Relaxed structures: amorphous In80Zr12Hf8 oxide

A learned potential made each cell by melting and quenching, and DFT then relaxed it at 0 K.

A cell of the glass, with its volume free (Hf3In30O59Zr4), relaxed in r2SCAN+rVV10:
96
Lattice="10.8151 0 0 0 10.8151 0 0 0 10.8151" pbc="T T T"
In 5.75 2.163 0.03
In 8.645 7.506 0.016
O 2.46 8.646 0.128
O 1.253 6.022 0.307
O 9.244 3.275 0.504
In 0.672 10.085 0.544
O 3.866 3.041 0.602
O 6.687 4.004 0.731
O 7.62 9.354 0.796
O 9.965 0.666 0.909
O 4.628 0.012 1.14
In 10.467 4.962 1.163
In 5.393 5.527 1.209
O 1.16 3.324 1.264
In 5.687 8.978 1.695
In 2.419 7.086 1.773
O 6.742 1.592 1.859
O 9.093 6.748 1.924
O 1.691 0.436 2.125
O 0.928 8.761 2.196
In 8.315 10.813 2.185
In 8.045 3.224 2.332
In 2.897 3.713 2.422
O 6.012 7.11 2.544
O 3.762 5.589 2.568
In 0.213 1.935 2.739
O 3.649 8.527 2.842
In 5.094 0.923 3
O 9.899 4.073 3.016
O 0.898 6.161 2.98
Zr 10.381 7.741 3.322
O 9.059 1.577 3.361
O 6.467 10.179 3.371
O 6.914 4.594 3.507
Hf 2.136 9.92 3.558
O 4.34 2.747 3.654
In 7.7 6.489 3.661
O 9.161 9.438 3.686
O 1.585 3.202 4.037
O 3.687 0.172 4.343
In 4.624 7.308 4.314
O 0.991 0.593 4.624
In 0.239 4.876 4.62
O 9.492 6.513 4.743
O 0.883 8.64 4.69
In 5.507 3.973 4.906
O 6.656 7.842 5.058
In 2.723 1.873 5.207
In 7.343 10.022 5.276
In 10.298 10.243 5.434
O 4.667 5.704 5.552
O 3.466 8.558 5.648
O 1.71 5.79 5.82
O 8.751 0.644 6.078
O 6.78 2.945 6.125
O 5.795 0.215 6.35
In 8.753 2.641 6.443
O 3.988 3.149 6.422
O 10.34 3.941 6.382
In 1.662 7.771 6.457
O 8.867 8.857 6.479
O 2.899 0.799 7.03
In 3.209 4.986 6.997
In 7.422 7.47 6.99
Zr 4.187 9.909 6.95
O 0.718 9.671 7.091
In 5.486 2.009 7.521
O 5.709 8.659 7.765
O 6.617 5.903 8.006
O 3.51 6.735 8.075
O 0.554 7.058 8.136
In 1.211 0.603 8.206
In 10.662 4.605 8.376
In 10.032 8.893 8.374
O 8.764 3.209 8.519
O 3.036 9.254 8.519
O 1.982 4.692 8.825
O 10.119 0.134 8.972
O 4.988 0.404 9.014
O 8.06 8.384 8.972
O 0.442 2.526 9.065
O 5.733 3.313 9.082
Zr 5.272 7.091 9.142
In 6.84 9.996 9.529
In 7.477 4.597 9.565
Zr 2.041 7.015 9.598
O 7.502 1.082 9.945
O 9.431 5.595 9.889
Hf 9.404 1.772 9.988
O 2.092 0.679 10.139
In 2.147 3.019 10.237
Hf 3.646 10.178 10.25
O 10.555 8.47 10.382
O 5.262 8.793 10.387
O 3.952 6.405 10.622
O 6.715 6.467 10.583

A cell of the glass, with its volume free (Hf3In30O59Zr4), relaxed in r2SCAN+rVV10:
96
Lattice="10.8239 0 0 0 10.8239 0 0 0 10.8239" pbc="T T T"
O 3.129 7.61 0.257
O 0.702 5.774 0.397
O 9.84 0.04 0.495
In 4.147 2.657 0.476
O 9.043 7.711 0.537
O 3.194 4.529 1.006
O 8.731 4.572 1.045
O 6.139 6.854 1.1
O 0.161 2.816 1.262
In 5.281 9.836 1.268
In 8.553 9.555 1.407
O 5.827 3.637 1.462
In 2.049 8.869 1.466
O 1.892 0.104 1.727
O 8.003 1.905 1.748
In 8.077 6.346 1.777
O 4.771 1.055 1.894
In 0.072 0.866 2.078
In 4.941 5.434 2.119
In 1.647 5.407 2.331
In 9.396 3.321 2.594
O 3.866 9.173 2.625
O 6.891 9.347 2.62
O 1.289 7.5 2.828
In 6.327 2.054 2.978
O 9.833 10.02 3.13
In 3.151 0.378 3.329
O 3.41 5.932 3.386
O 9.034 7.108 3.547
O 0.17 4.595 3.576
O 6.367 6.064 3.67
O 2.377 2.362 3.77
O 10.223 1.752 3.922
O 8.258 4.115 4.163
In 3.324 7.854 4.234
In 7.109 7.967 4.206
In 0.06 8.465 4.167
O 5.397 3.387 4.345
O 7.182 0.899 4.529
O 2 9.627 4.486
Zr 9.07 0.267 4.961
O 4.256 0.666 5.035
Zr 9.687 5.489 4.986
In 0.783 2.928 5.067
Hf 6.612 4.705 5.234
O 5.279 8.485 5.181
In 3.709 2.707 5.37
O 7.856 9.364 5.612
O 0.152 6.872 5.651
In 5.89 10.494 5.73
O 10.46 9.62 5.876
O 8.004 6.217 5.964
O 2.97 7.29 6.194
O 10.206 4.036 6.311
O 2.24 4.132 6.259
In 1.856 10.345 6.408
O 1.727 1.62 6.523
O 9.361 1.089 6.664
O 5.279 5.355 6.655
In 1.532 6.018 7.018
In 4.93 7.444 6.986
O 7.239 3.736 7.073
In 9.086 8.47 7.096
O 4.247 2.453 7.388
O 3.674 9.801 7.536
O 6.183 0.214 7.69
In 9.125 2.766 7.734
O 6.994 7.756 8.038
In 8.012 5.735 8.114
Zr 2.132 2.934 8.18
Hf 5.426 3.962 8.249
O 9.742 6.883 8.262
O 1.333 10.185 8.387
In 4.415 0.682 8.689
O 9.323 9.735 8.749
O 1.122 4.618 8.756
O 1.62 7.232 8.761
O 4.319 7.439 8.933
O 0.293 2.151 8.997
O 3.64 4.433 8.955
In 7.521 10.69 9.135
O 8.942 4.196 9.268
Hf 2.798 8.883 9.264
Zr 10.7 0.179 9.501
O 8.52 1.599 9.498
O 6.424 5.289 9.458
O 5.725 2.443 9.744
O 2.958 1.854 9.76
In 6.128 7.45 9.958
In 2.662 5.818 10.103
In 10.655 7.426 10.058
O 4.093 10.093 10.328
In 10.683 3.962 10.386
O 0.943 9.179 10.524
O 6.86 9.505 10.695
In 7.509 3.11 10.788

A cell of the glass, with its volume free (Hf3In30O59Zr4), relaxed in r2SCAN+rVV10:
96
Lattice="10.8251 0 0 0 10.8251 0 0 0 10.8251" pbc="T T T"
Zr 2.61 7.138 0.013
O 9.186 7.52 0.037
O 2.811 3.352 0.052
O 1.377 8.785 0.245
In 8.498 0.433 0.561
In 4.701 4.235 0.624
O 2.337 0.573 0.789
O 6.394 7.599 0.771
In 5.808 9.656 0.898
O 9.161 4.375 1.018
O 3.986 8.657 0.983
O 6.49 0.905 1.137
In 8.002 6.187 1.234
O 3.536 5.945 1.446
Zr 10.454 8.252 1.39
O 1.027 6.773 1.583
O 0.971 3.803 1.893
O 6.178 5.219 1.95
O 9.374 1.512 2.097
In 2.459 2.145 2.16
In 2.613 9.723 2.183
O 8.91 9.666 2.25
O 4.29 3.099 2.397
In 5 7.098 2.55
In 9.802 3.425 2.749
O 0.615 9.593 2.719
In 2.067 5.406 2.77
O 9.137 7.089 2.908
O 6.163 9.785 3.003
In 6.889 1.205 3.161
Hf 10.238 0.174 3.438
O 0.75 1.759 3.545
O 3.063 0.427 3.593
O 7.482 3.201 3.58
In 5.457 4.202 3.719
O 3.586 8.43 3.657
Zr 7.894 8.779 3.86
O 3.993 5.709 4.023
O 6.527 7.25 4.079
O 8.413 0.2 4.374
O 9.94 4.256 4.609
O 1.248 5.966 4.553
In 4.734 9.965 4.709
O 5.66 1.069 4.802
In 9.95 6.392 4.893
Hf 1.868 1.217 5.245
O 2.987 2.925 5.208
O 9.528 8.452 5.246
In 3.051 7.12 5.319
O 0.271 10.763 5.306
In 7.986 3.852 5.567
O 5.803 3.758 5.748
O 6.882 9.381 5.652
In 1.223 4.251 5.93
O 8.139 5.878 6.162
O 3.444 0.36 6.272
Hf 4.71 2.142 6.274
In 6.455 7.397 6.29
O 4.44 8.484 6.305
In 7.696 0.366 6.394
O 1.606 8.258 6.378
O 8.573 2.276 6.691
O 0.807 2.352 6.657
Zr 10.754 9.362 6.722
O 2.666 5.565 6.867
O 10.73 5.643 6.885
O 6.061 1.133 7.439
O 5.629 6.082 7.596
O 9.29 10.537 7.699
In 3.336 9.615 7.791
O 3.827 2.874 7.988
In 1.318 6.823 7.994
In 10.073 2.029 8.104
In 4.134 4.881 8.125
O 1.323 10.329 8.104
In 9.033 6.005 8.171
O 7.479 7.804 8.202
O 10.255 7.879 8.208
O 2.969 7.902 8.939
O 9.849 4.039 9.059
O 4.161 0.149 9.341
In 8.76 9.009 9.275
In 6.134 1.119 9.486
In 6.085 6.919 9.518
In 2.944 1.817 9.559
O 8.393 1.654 9.664
O 0.753 1.922 9.653
O 7.654 5.574 9.792
O 1.445 5.759 9.806
O 4.373 5.793 9.982
O 5.944 3.125 10.126
O 7.043 10.053 10.052
In 1.02 10.601 10.134
In 8.028 3.609 10.217
In 0.624 4.011 10.57
O 9.973 10.027 10.694
